Relaxed structures: amorphous SiO2/HfO2 with an oxide layer of 75% Nb and 25% P

Each slab has the added oxide between SiO2 below and HfO2 above. Learned potentials melted, quenched and relaxed it. DFT then relaxed only its middle, for up to 12 steps.

A slab (Hf24Nb6O116P2Si24), relaxed in r2SCAN:
172
Lattice="10.5 0 0 0 10.5 0 0 0 30" pbc="T T F"
O 7.251 0.693 5.381
O 0.292 7.362 5.412
O 4.544 0.043 5.465
O 1.915 9.595 5.537
O 9.718 9.804 5.497
O 3.735 7.748 5.606
O 0.119 4.393 5.83
O 5.562 2.706 5.855
Si 5.759 1.071 6.018
Si 0.486 8.895 5.982
Si 3.477 9.357 5.987
Si 8.717 0.44 6.113
O 9.642 1.796 6.112
O 4.323 5.068 6.112
Si 0.344 5.976 6.309
Si 3.5 6.407 6.568
Si 5.507 4.121 6.727
Si 10.071 3.192 6.824
O 1.92 6.02 6.786
O 6.832 5.11 6.859
O 9.479 6.137 7.238
O 5.866 0.78 7.615
O 8.721 3.647 7.589
O 0.529 8.757 7.616
O 3.595 9.379 7.616
O 8.28 10.356 7.585
Si 8.234 5.179 7.726
O 0.654 3.058 8.04
O 4.152 6.838 7.995
O 6.113 8.684 8.001
O 5.189 3.599 8.235
Si 6.819 10.139 8.268
Si 4.563 8.34 8.42
O 0.574 0.648 8.612
O 2.971 2.062 8.848
Si 1.348 2.031 9.04
Si 0.458 9.596 8.988
O 7.855 5.502 9.261
Si 4.199 3.018 9.382
O 9.651 9.096 9.796
O 4.258 8.744 9.911
O 6.9 10.174 9.881
O 3.562 4.383 9.964
O 1.637 9.448 10.123
O 1.023 2.565 10.54
O 4.978 2.208 10.567
O 9.727 4.512 10.816
Si 8.409 5.472 10.789
O 8.897 6.954 11.135
O 3.685 6.695 11.342
Si 9.411 8.447 11.27
Si 0.567 3.837 11.439
Si 3.383 5.123 11.378
Si 4.235 8.19 11.407
Si 6.774 9.677 11.43
O 1.809 4.876 11.703
Si 1.586 9.431 11.747
O 7.179 5.088 11.782
O 5.784 8.42 11.827
O 8.249 9.318 11.97
Si 5.353 1.785 12.101
O 0.313 8.467 12.12
O 6.184 0.428 12.209
O 3.095 9.024 12.23
O 4.523 4.573 12.381
O 1.318 0.33 12.546
O 6.326 2.86 12.804
Si 6.095 4.461 12.825
O 0.2 3.301 12.914
O 4.018 1.518 12.997
O 9.879 5.776 13.632
Nb 2.494 0.926 13.952
Si 10.307 4.273 14.148
O 6.221 5.011 14.33
O 1.952 7.429 14.446
O 4.501 8.283 14.739
O 9.05 3.543 14.848
O 9.298 8.474 14.834
O 2.069 2.352 14.92
Nb 10.456 7.063 14.944
O 1.021 4.646 15.147
O 3.82 5.876 15.086
P 3.34 7.306 15.125
O 2.567 10.098 15.202
O 8.581 0.886 15.773
Nb 5.628 5.057 16.167
Nb 8.514 2.598 16.387
O 9.857 6.138 16.403
O 6.904 9.528 16.427
Hf 2.169 3.784 16.546
O 6.13 6.894 16.499
O 6.981 3.841 16.579
O 4.152 3.955 16.605
O 3.167 7.74 16.611
Nb 5.319 8.745 16.636
Hf 9.152 9.595 16.615
O 0.481 8.211 16.661
O 0.533 0.118 16.754
Nb 2.018 9.474 17.117
O 10.11 2.8 17.264
O 3.98 10.094 17.416
O 2.181 2.096 17.561
O 8.722 8.088 18.122
O 7.605 1.78 18.159
O 1.521 5.006 18.225
Hf 0.107 6.801 18.242
O 5.797 5.407 18.472
O 5.576 8.291 18.508
O 9.354 10.463 18.542
O 1.812 8.028 18.587
Hf 0.31 1.455 18.734
O 8.896 5.652 18.791
Hf 7.181 6.89 18.88
O 1.905 10.455 18.861
Hf 3.473 1.422 18.996
O 5.547 0.897 19.176
O 4.011 3.277 19.445
P 6.917 1.574 19.472
O 9.63 2.649 19.828
O 1.766 2.353 19.984
Hf 2.038 4.307 20.145
O 6.808 2.949 20.186
Hf 5.347 4.525 20.178
O 10.467 7.969 20.198
Hf 9.018 9.358 20.175
Hf 8.941 4.343 20.299
Hf 5.203 9.311 20.276
O 7.176 8.336 20.381
Hf 1.791 9.05 20.356
O 7.484 0.553 20.524
O 3.661 8.255 20.563
O 0.184 0.074 20.74
O 3.67 0.293 20.719
O 0.252 5.221 20.691
O 7.148 5.587 20.697
O 3.635 5.448 20.753
O 1.934 4.334 22.38
O 5.434 4.332 22.378
O 8.931 4.335 22.381
O 1.935 9.585 22.377
O 5.432 9.581 22.378
O 8.931 9.584 22.375
O 1.934 1.611 22.572
O 5.433 1.608 22.573
O 8.932 1.61 22.572
O 1.932 6.859 22.571
O 5.433 6.857 22.572
O 8.932 6.859 22.572
Hf 0.183 0.497 22.859
Hf 3.682 0.494 22.863
Hf 7.182 0.494 22.863
Hf 0.182 5.745 22.863
Hf 3.681 5.743 22.861
Hf 7.182 5.743 22.863
Hf 1.934 3.08 23.963
Hf 5.434 3.078 23.961
Hf 8.933 3.079 23.963
Hf 1.934 8.33 23.959
Hf 5.433 8.327 23.962
Hf 8.933 8.33 23.959
O 0.182 4.373 24.336
O 3.683 4.371 24.334
O 7.18 4.37 24.335
O 0.182 9.623 24.329
O 3.682 9.62 24.335
O 7.183 9.621 24.334
O 0.183 1.931 24.387
O 3.683 1.93 24.39
O 7.183 1.929 24.389
O 0.183 7.182 24.387
O 3.682 7.179 24.386
O 7.183 7.179 24.388

A slab (Hf24Nb6O116P2Si24), relaxed in r2SCAN:
172
Lattice="10.5 0 0 0 10.5 0 0 0 30" pbc="T T F"
O 6.674 5.241 5.239
O 9.338 4.465 5.38
O 5.724 2.921 5.484
O 8.583 6.984 5.469
O 5.652 0.36 5.613
O 3.814 4.537 5.694
O 0.122 8.522 5.711
O 7.84 9.416 5.707
O 0.932 2.723 5.756
Si 5.435 4.437 5.938
Si 8.158 5.497 5.869
O 5.369 8.294 5.859
O 1.144 0.239 5.954
O 3.397 1.702 6.047
O 3.029 6.829 6.076
Si 9.041 8.372 6.125
Si 5.002 1.686 6.23
Si 0.051 3.935 6.334
Si 6.322 9.556 6.273
Si 1.845 1.586 6.456
O 1.177 5.092 6.556
O 2.973 9.179 6.601
Si 1.333 9.261 6.558
Si 2.759 5.348 6.657
Si 4.019 7.942 6.691
O 5.596 4.886 7.5
O 8.157 5.403 7.497
O 9.838 3.473 7.729
O 8.956 8.503 7.747
O 5.412 1.902 7.775
O 6.14 9.698 7.891
O 1.737 1.59 8.076
O 4.577 7.365 8.128
O 0.969 8.95 8.114
O 3.217 5.222 8.24
Si 8.679 4.283 8.547
Si 4.744 5.787 8.553
O 9.903 0.354 8.809
Si 9.995 9.21 8.76
O 7.448 3.324 9.005
Si 6.166 2.329 9.134
Si 0.745 1.17 9.283
Si 6.002 10.014 9.461
O 6.749 0.94 9.757
O 9.379 5.039 9.789
O 4.939 2.949 10.01
O 5.512 5.694 9.97
O 0.472 2.503 10.152
O 9.752 8.551 10.178
O 6.669 8.766 10.241
O 4.522 10.236 10.162
O 1.446 0.136 10.334
Si 9.324 5.185 11.404
Si 4.265 3.066 11.492
O 2.625 3.359 11.547
Si 6.125 5.465 11.489
Si 1.02 2.919 11.624
O 7.697 4.977 11.682
Si 9.632 8.292 11.759
Si 6.613 8.482 11.846
Si 4.371 10.491 11.784
O 9.805 6.667 11.91
Si 1.374 10.457 11.945
O 10.428 4.098 12.034
O 5.111 4.334 12.13
O 4.505 1.587 12.155
O 6.093 6.961 12.152
O 8.158 8.693 12.319
O 2.899 10.032 12.34
O 0.309 9.281 12.395
O 0.98 1.486 12.517
O 5.534 9.553 12.462
O 1.337 3.456 14.586
O 0.221 6.068 14.743
O 2.592 7.248 14.706
O 6.704 0.404 14.841
O 3.925 4.594 14.815
O 8.645 7.489 14.855
O 1.933 0.084 15.025
Hf 2.018 5.279 15.225
O 6.385 5.077 15.372
Nb 1.314 1.821 15.51
P 9.953 7.115 15.56
Nb 2.338 8.763 15.684
O 0.358 8.337 15.831
P 4.969 4.797 15.918
O 4.211 9.254 16.018
O 10.162 1.437 16.32
Hf 7.412 6.545 16.319
O 6.269 8.13 16.303
Nb 6.094 10.223 16.283
O 4.519 6.129 16.621
O 2.361 2.319 16.85
O 4.96 3.681 16.911
O 9.426 6.463 16.862
O 5.077 1.012 17.149
O 1.81 5.423 17.155
O 2.62 8.131 17.443
O 7.674 10.066 17.495
Nb 4.604 7.868 17.571
Nb 9.025 1.049 17.833
O 7.629 2.268 17.819
Hf 4.022 2.276 18.197
O 6.888 6.311 18.188
O 5.524 9.021 18.687
Nb 2.196 5.712 18.998
O 9.553 10.086 19.041
O 2.894 0.963 19.177
O 3.497 4.256 19.234
O 3.968 6.915 19.182
O 9.733 2.037 19.276
Hf 7.578 9.238 19.531
O 8.689 4.289 19.566
O 8.915 7.639 19.559
O 5.36 2.505 19.704
Hf 7.359 2.696 19.797
O 1.027 4.537 19.789
Hf 7.696 6.005 20.005
O 1.347 7.091 19.997
O 7.52 0.658 20.101
O 6.421 4.557 20.719
O 6.487 7.683 20.675
Hf 9.72 0.627 20.908
Hf 2.397 0.654 20.994
Hf 10.137 3.816 20.975
Hf 4.518 3.982 20.996
Hf 4.534 7.687 21.024
Hf 10.303 7.886 21.014
O 0.807 9.758 21.035
O 0.782 1.992 21.219
O 8.637 2.452 21.538
O 3.714 5.863 21.508
O 9.26 5.899 21.485
O 8.758 9.314 21.494
O 3.547 9.365 21.458
O 3.467 2.351 21.579
O 4.825 0.597 23.168
O 10.076 0.606 23.172
O 4.819 4.101 23.163
O 10.07 4.115 23.169
O 4.826 7.596 23.171
O 10.078 7.62 23.18
O 2.295 0.604 23.364
O 7.545 0.605 23.368
O 2.29 4.104 23.356
O 7.542 4.11 23.363
O 2.296 7.606 23.367
O 7.548 7.609 23.375
Hf 3.406 2.355 23.645
Hf 8.655 2.359 23.649
Hf 3.41 5.853 23.646
Hf 8.66 5.859 23.659
Hf 3.411 9.354 23.651
Hf 8.664 9.359 23.663
Hf 0.822 0.608 24.757
Hf 6.071 0.602 24.756
Hf 0.822 4.107 24.752
Hf 6.068 4.103 24.751
Hf 0.828 7.609 24.762
Hf 6.073 7.601 24.759
O 4.771 2.354 25.122
O 10.021 2.366 25.123
O 4.775 5.846 25.125
O 10.029 5.863 25.133
O 4.776 9.35 25.129
O 10.027 9.367 25.143
O 1.965 2.358 25.174
O 7.213 2.355 25.174
O 1.972 5.853 25.174
O 7.217 5.852 25.183
O 1.971 9.359 25.18
O 7.217 9.355 25.186

A slab (Hf24Nb6O116P2Si24), relaxed in r2SCAN:
172
Lattice="10.5 0 0 0 10.5 0 0 0 30" pbc="T T F"
O 9.456 5.36 5.317
O 6.75 5.894 5.339
O 4.896 7.964 5.313
O 4.37 0.25 5.614
O 0.571 7.324 5.614
O 1.628 4.806 5.7
O 2.514 9.02 5.715
O 4.18 5.397 5.771
Si 5.356 6.507 5.932
Si 4.083 9.208 6.037
O 6.089 2.103 6.08
O 3.513 2.834 6.058
Si 8.049 5.33 6.144
Si 0.357 5.767 6.053
O 0.042 10.028 6.067
Si 1.043 8.726 6.274
Si 4.574 1.642 6.431
Si 3.06 4.377 6.372
O 7.927 3.803 6.652
O 8.487 1.21 6.849
Si 7.349 2.369 7.061
Si 9.803 0.37 7.271
O 8.207 6.273 7.464
O 5.62 6.753 7.515
O 4.476 9.098 7.618
O 0.142 5.611 7.673
O 1.114 8.47 7.866
O 4.504 1.344 8.036
O 0.369 1.413 7.976
O 2.906 4.525 7.995
O 9.441 9.755 8.4
Si 4.758 7.742 8.452
O 6.78 2.412 8.597
Si 9.351 6.058 8.578
O 3.315 7.041 8.619
Si 0.017 8.71 9.024
Si 3.012 5.547 9.233
Si 5.492 1.631 9.265
Si 0.905 2.117 9.32
O 9.736 7.362 9.445
O 8.721 4.906 9.489
O 2.335 2.057 9.81
O 5.445 8.143 9.881
O 5.648 0.211 10.01
O 10.272 2.962 10.048
O 1.627 5.455 10.07
O 4.136 5.123 10.318
O 0.866 9.321 10.253
O 5.038 2.655 10.379
Si 9.343 4.106 10.73
Si 5.081 9.442 10.84
O 3.464 9.253 11.044
Si 4.597 3.886 11.262
Si 1.917 8.946 11.439
Si 1.098 5.868 11.541
O 8.252 3.361 11.61
O 10.088 5.288 11.577
O 1.602 7.368 11.786
O 5.858 4.405 12.128
O 9.44 0.21 12.183
O 3.495 3.33 12.298
O 5.817 9.651 12.318
O 1.054 2.128 12.588
Si 7.117 3.579 12.742
O 1.681 4.968 12.812
O 1.573 9.794 12.751
Si 2.06 3.296 12.972
O 6.618 2.061 13.141
Nb 0.156 0.446 13.349
O 4.128 0.855 13.702
Nb 5.893 0.406 13.798
O 7.732 4.536 13.896
O 0.274 6.878 14.337
O 9.707 1.867 14.55
O 2.015 3.456 14.603
O 8.36 7.286 14.686
O 10.004 9.243 14.689
O 7.535 0.325 15.034
Nb 1.247 5.332 15.025
Nb 6.942 5.944 15.037
O 5.522 7.174 14.99
O 1.606 0.799 15.138
P 9.772 7.811 15.133
O 4.926 9.675 15.296
O 5.636 4.239 15.388
Si 8.532 1.458 15.615
Nb 3.42 0.73 15.674
O 5.298 1.746 15.686
O 0.023 4.336 15.946
O 7.53 2.713 16.063
Si 4.978 8.259 16.122
Hf 0.83 2.462 16.168
P 5.991 3.022 16.198
O 2.417 5.771 16.233
O 9.968 7.45 16.6
O 2.903 2.307 16.734
O 3.545 7.851 16.708
O 7.051 5.948 16.827
O 9.637 1.411 16.867
O 3.236 10.37 17.236
O 5.963 8.298 17.416
O 5.688 3.146 17.689
O 0.987 2.83 18.258
Hf 2.868 6.929 18.296
O 1.243 8.141 18.501
Hf 2.844 1.484 18.64
O 1.212 5.63 18.556
O 4.829 6.031 18.633
O 8.291 8.134 18.602
O 1.123 0.394 18.75
O 8.135 0.403 18.723
Nb 6.731 6.95 18.682
O 8.284 2.925 18.755
O 8.318 5.726 18.761
Hf 10.055 7.01 18.77
O 4.826 0.799 18.865
Hf 9.887 1.645 19.007
Hf 6.609 1.77 19.073
O 3.196 3.236 19.709
O 3.304 8.411 19.782
Hf 1.292 4.311 20.032
Hf 4.734 4.594 20.118
O 6.331 8.398 20.056
Hf 1.335 9.431 20.083
Hf 8.25 9.504 20.14
Hf 8.329 4.334 20.179
Hf 4.759 9.727 20.177
O 10.046 8.389 20.31
O 6.332 3.248 20.359
O 10.121 3.15 20.413
O 10.072 5.678 20.548
O 6.548 5.774 20.521
O 2.958 0.376 20.582
O 9.91 0.381 20.626
O 2.981 5.642 20.576
O 6.557 0.405 20.675
O 1.255 4.52 22.246
O 4.762 4.521 22.248
O 8.256 4.517 22.249
O 1.255 9.77 22.245
O 4.765 9.77 22.247
O 8.256 9.768 22.25
O 1.254 1.793 22.438
O 4.757 1.795 22.44
O 8.254 1.793 22.446
O 1.257 7.044 22.438
O 4.759 7.045 22.441
O 8.257 7.043 22.443
Hf 3.007 0.681 22.729
Hf 6.506 0.677 22.735
Hf 10.004 0.678 22.732
Hf 3.007 5.93 22.729
Hf 6.508 5.928 22.733
Hf 10.006 5.929 22.731
Hf 1.256 3.264 23.827
Hf 4.757 3.264 23.83
Hf 8.256 3.264 23.833
Hf 1.258 8.514 23.828
Hf 4.76 8.514 23.83
Hf 8.259 8.513 23.832
O 3.006 4.557 24.199
O 6.506 4.554 24.206
O 10.005 4.556 24.204
O 3.008 9.807 24.198
O 6.507 9.804 24.208
O 10.007 9.806 24.205
O 3.005 2.116 24.253
O 6.504 2.114 24.26
O 10.007 2.116 24.257
O 3.008 7.367 24.255
O 6.508 7.363 24.259
O 10.01 7.366 24.256

A slab (Hf24Nb6O116P2Si24), relaxed in r2SCAN:
172
Lattice="10.5 0 0 0 10.5 0 0 0 30" pbc="T T F"
O 3.771 7.743 5.33
O 9.585 5.311 5.434
O 9.933 0.17 5.608
O 9.465 2.635 5.557
O 1.26 6.575 5.607
O 5.697 9.625 5.611
O 1.648 9.165 5.708
O 7.476 1.032 5.971
Si 2.315 7.725 6.027
O 9.752 8.157 5.987
O 6.062 6.858 6.101
Si 5.131 8.196 6.117
Si 10.224 6.617 6.172
Si 9.016 1.282 6.325
O 4.958 1.707 6.308
Si 0.182 9.459 6.324
Si 6.038 0.501 6.434
Si 9.757 3.975 6.362
O 5.662 4.224 6.676
O 0.708 3.971 7.079
Si 4.71 3.021 7.246
O 3.136 3.356 7.274
Si 5.891 5.716 7.276
O 8.655 4.036 7.551
O 2.402 7.455 7.637
O 9.818 6.382 7.743
O 4.741 8.423 7.688
O 9.345 1.273 7.945
O 0.458 9.829 7.9
O 6.136 0.165 7.994
Si 1.774 3.389 8.144
O 4.539 5.926 8.167
O 7.151 5.95 8.264
Si 8.667 5.42 8.384
Si 3.788 7.325 8.444
O 1.317 1.88 8.575
Si 0.189 0.711 8.734
O 5.104 2.772 8.79
O 1.577 4.319 9.438
Si 5.629 10.308 9.468
O 4.033 10.428 9.867
O 9.008 5.566 10.013
O 3.516 7.432 10.012
O 6.218 8.886 9.998
Si 5.919 2.536 10.174
O 0.112 0.28 10.265
O 6.27 0.979 10.365
O 7.356 3.276 10.419
O 10.028 3.006 10.671
Si 0.933 3.825 10.859
O 0.133 7.459 11.101
O 4.919 2.947 11.326
O 3.587 5.058 11.255
Si 8.565 2.751 11.37
Si 9.747 6.095 11.386
Si 3.893 6.598 11.362
O 2.114 9.564 11.443
Si 3.589 10.253 11.447
O 8.546 1.135 11.489
O 2.126 2.984 11.531
Si 5.933 8.405 11.524
O 5.471 6.855 11.636
Si 9.997 0.482 11.725
O 0.476 5.076 11.745
Si 3.587 3.595 11.94
O 4.685 9.239 12.094
Nb 1.29 8.17 12.411
O 7.222 8.68 12.404
O 9.739 9.491 12.419
O 3.567 0.961 12.476
O 2.863 7.169 12.484
O 8.874 6.306 12.735
O 0.289 1.217 12.91
O 8.454 3.259 12.915
Si 8.383 9.229 13.306
O 3.784 3.514 13.521
O 0.557 7.15 13.919
O 8.061 0.201 13.978
O 1.604 9.355 14.091
Hf 3.933 1.707 14.287
O 8.72 8.309 14.547
O 5.636 0.497 14.574
O 10.191 4.597 14.586
Hf 0.617 0.615 14.766
Nb 8.732 3.529 14.791
Nb 9.238 6.4 14.777
O 7.771 5.111 14.925
P 7.038 0.622 15.123
O 2.188 1.55 15.093
O 7.384 2.078 15.421
Nb 1.347 8.042 15.61
O 10.02 2.055 15.783
O 4.626 2.69 15.916
O 0.385 6.422 16.193
O 2.899 7.702 16.238
O 0.119 9.53 16.238
O 7.332 10.188 16.289
O 8.627 7.053 16.589
O 3.259 10.482 16.927
O 9.004 4.139 17.119
P 4.674 3.38 17.223
O 6.082 4.048 17.31
Hf 8.81 9.086 17.263
O 3.61 4.446 17.428
Hf 10.067 2.387 17.795
Hf 10.091 5.897 18.006
O 9.403 0.475 18.173
O 4.55 2.295 18.353
O 1.491 1.801 18.492
Nb 2.986 0.313 18.592
O 9.862 7.902 18.618
Nb 7.445 4.193 18.671
O 1.417 6.566 18.745
O 4.724 6.865 18.761
O 0.335 4.054 18.946
O 8.305 2.567 19.017
Hf 3.179 5.718 18.989
O 8.276 5.817 19.116
O 7.667 9.271 19.072
O 1.755 9.529 19.113
O 4.474 9.949 19.521
Hf 8.602 0.532 20.04
O 6.128 4.061 19.961
O 3.105 4.125 20.195
Hf 0.981 8.103 20.221
Hf 4.828 8.132 20.225
Hf 1.429 2.871 20.262
Hf 8.417 7.776 20.272
Hf 4.957 2.474 20.374
O 6.572 1.319 20.721
O 3.077 1.57 20.68
O 10.202 1.656 20.7
O 3.016 7.178 20.699
O 9.755 9.41 20.655
O 10.097 6.719 20.836
O 6.548 7.228 20.801
O 1.317 2.841 22.404
O 4.822 2.84 22.398
O 8.321 2.841 22.401
O 1.321 8.092 22.415
O 4.823 8.093 22.415
O 8.325 8.095 22.416
O 1.321 0.314 22.602
O 4.821 0.313 22.601
O 8.321 0.314 22.609
O 1.323 5.566 22.602
O 4.822 5.566 22.598
O 8.322 5.569 22.603
Hf 3.071 1.43 22.885
Hf 6.571 1.429 22.886
Hf 10.07 1.432 22.89
Hf 3.073 6.683 22.895
Hf 6.572 6.684 22.895
Hf 10.073 6.684 22.896
Hf 1.321 4.095 23.988
Hf 4.821 4.093 23.983
Hf 8.32 4.093 23.987
Hf 1.321 9.348 23.997
Hf 4.821 9.347 23.998
Hf 8.321 9.346 24.001
O 3.072 2.801 24.354
O 6.57 2.799 24.355
O 10.068 2.801 24.362
O 3.073 5.242 24.416
O 6.569 5.24 24.416
O 10.071 5.242 24.416
O 3.071 8.054 24.369
O 6.573 8.051 24.37
O 10.074 8.053 24.372
O 3.071 10.497 24.419
O 6.568 10.495 24.422
O 10.072 10.496 24.423

A slab (Hf24Nb6O116P2Si24), relaxed in r2SCAN:
172
Lattice="10.5 0 0 0 10.5 0 0 0 30" pbc="T T F"
O 0.125 0.099 5.229
O 0.422 7.996 5.286
O 2.744 9.601 5.436
O 8.546 9.056 5.532
O 8.246 1.367 5.653
Si 1.164 9.407 5.694
O 7.656 3.997 5.837
O 8.871 6.288 5.796
Si 9.131 0.048 5.935
Si 9.46 7.758 6.016
O 4.395 0.877 6.385
O 6.388 6.367 6.372
O 4.925 8.612 6.45
Si 7.792 2.586 6.643
Si 7.702 5.45 6.572
Si 3.871 9.848 6.62
O 3.899 6.18 7.093
Si 5.206 7.167 7.133
O 3.931 3.467 7.197
O 6.352 2.299 7.296
O 1.158 9.436 7.306
Si 4.771 2.083 7.428
O 9.299 10.493 7.565
O 9.624 7.905 7.652
O 8.867 2.793 7.854
Si 3.706 4.853 8.028
Si 10.282 9.322 8.112
O 7.91 5.144 8.177
O 3.472 9.816 8.208
O 2.251 5.004 8.727
O 5.641 7.363 8.698
O 4.45 1.598 8.942
Si 8.786 3.986 8.965
O 10.17 4.825 8.981
O 4.856 4.932 9.203
Si 3.745 0.254 9.512
Si 1.066 4.489 9.65
O 10.203 9.28 9.726
O 1.029 2.872 9.891
Si 5.575 6.241 9.854
O 2.441 0.805 10.28
O 8.504 3.414 10.438
O 7.038 5.953 10.473
O 4.58 9.988 10.671
Si 1.65 1.954 11.074
O 1.214 5.241 11.072
O 4.731 6.822 11.098
Si 9.63 8.99 11.23
O 8.941 7.496 11.465
O 8.475 10.118 11.587
Si 7.834 6.364 11.819
O 0.639 1.116 12.037
O 2.321 3.073 12.101
Si 8.796 3.473 12.05
O 0.448 9.073 12.161
Si 4.667 10.036 12.305
Si 1.285 4.338 12.412
O 8.269 4.955 12.502
O 6.046 0.371 12.601
O 8.11 2.111 12.627
O 10.336 3.599 12.564
Si 5.137 7.069 12.643
Si 7.681 0.514 12.72
O 6.752 6.929 12.912
O 3.181 10.47 12.896
O 4.8 8.588 13.008
Nb 1.291 10.403 13.344
O 4.378 5.95 13.488
O 1.776 5.333 13.57
O 8.16 10.374 14.129
Si 3.116 5.646 14.449
O 1.476 1.278 14.641
O 0.111 9.473 14.628
Si 9.084 9.533 15.148
O 3.438 4.223 15.175
O 6.414 1.788 15.311
O 2.966 6.987 15.363
O 0.785 3.651 15.502
O 8.354 8.101 15.487
O 3.973 1.331 15.569
Nb 2.585 2.572 15.639
O 6.646 4.42 15.581
O 9.171 5.429 15.795
Nb 7.416 6.408 15.88
O 5.564 7.034 16.029
P 6.878 2.988 16.097
O 8.397 2.884 16.417
O 9.209 0.029 16.498
Nb 9.98 4.01 16.655
Nb 5.161 0.613 16.95
Nb 3.991 7.555 16.943
O 4.035 9.475 16.873
O 6.581 10.014 17.293
O 2.539 2.673 17.432
O 1.065 10.109 17.395
P 10.306 0.441 17.494
O 6.129 2.69 17.451
O 0.034 1.966 17.552
O 7.438 6.279 17.609
O 3.019 6.229 17.791
O 0.283 4.591 18.301
O 4.862 0.922 18.801
O 9.832 0.099 18.937
O 5.294 7.776 18.881
Hf 1.468 2.773 19.223
O 0.167 7.843 19.184
O 2.671 8.159 19.184
O 7.907 4.351 19.284
O 5.38 4.541 19.281
Hf 1.549 6.273 19.297
O 2.206 0.909 19.441
O 7.487 0.975 19.42
O 7.829 7.973 19.423
Hf 6.612 9.591 19.367
Hf 6.535 2.8 19.516
O 2.508 4.43 19.498
Hf 1.253 9.578 19.54
Hf 6.612 6.174 19.564
O 10.278 2.616 20.389
Hf 3.809 0.923 20.72
O 10.424 5.945 20.728
Hf 4.013 7.968 20.715
Hf 9.037 0.845 20.764
Hf 9.216 4.359 20.788
Hf 4.015 4.465 20.787
Hf 9.324 7.848 20.753
O 5.13 9.713 20.75
O 5.078 2.597 20.885
O 5.156 6.286 21.041
O 2.607 6.327 21.103
O 10.391 9.65 21.078
O 2.579 2.656 21.193
O 7.893 6.125 21.213
O 2.622 9.648 21.228
O 7.836 9.689 21.206
O 7.852 2.677 21.257
O 3.75 0.919 22.861
O 9.002 0.92 22.873
O 3.75 4.426 22.866
O 9.001 4.423 22.874
O 3.749 7.919 22.863
O 9.002 7.917 22.873
O 1.223 0.919 23.059
O 6.474 0.92 23.063
O 1.22 4.423 23.054
O 6.475 4.421 23.064
O 1.22 7.916 23.06
O 6.474 7.921 23.066
Hf 2.339 2.672 23.341
Hf 2.34 6.17 23.346
Hf 2.338 9.668 23.343
Hf 7.592 2.67 23.354
Hf 7.592 6.172 23.357
Hf 7.59 9.671 23.355
Hf 5 0.919 24.448
Hf 10.257 0.918 24.454
Hf 5.004 4.42 24.451
Hf 10.258 4.419 24.455
Hf 5 7.92 24.452
Hf 10.255 7.917 24.458
O 3.707 2.671 24.815
O 8.962 2.67 24.828
O 3.706 6.179 24.825
O 8.959 6.176 24.834
O 3.707 9.671 24.816
O 8.963 9.672 24.827
O 0.905 2.672 24.871
O 6.148 2.67 24.875
O 0.904 6.165 24.878
O 6.148 6.168 24.879
O 0.905 9.667 24.876
O 6.149 9.671 24.879
